Relaxed crystal structures

Ti6ZnGa (Pm-3), relaxed in r2SCAN:
{"group": "Pm-3", "cell": {"a": 5.043}, "sites": [["Ti", "6f", 0.2488, 0, 0.5], ["Zn", "1a", 0, 0, 0], ["Ga", "1b", 0.5, 0.5, 0.5]]}

Ti6ZnGa (P-6m2), relaxed in r2SCAN:
{"group": "P-6m2", "cell": {"a": 5.674, "c": 4.657}, "sites": [["Ti", "3j", 0.8298, 0.1702, 0], ["Ti", "3k", 0.1712, 0.8288, 0.5], ["Ga", "1c", "1/3", "2/3", 0], ["Zn", "1f", "2/3", "1/3", 0.5]]}

Ti6ZnGa (Pmm2), relaxed in r2SCAN:
{"group": "Pmm2", "cell": {"a": 5.79, "b": 4.655, "c": 4.903}, "sites": [["Ga", "1a", 0, 0, 0], ["Zn", "1c", 0.5, 0, -0.0029], ["Ti", "2e", 0.2502, 0, 0.4841], ["Ti", "1b", 0, 0.5, 0.3311], ["Ti", "1d", 0.5, 0.5, 0.3411], ["Ti", "2f", 0.2469, 0.5, 0.8448]]}
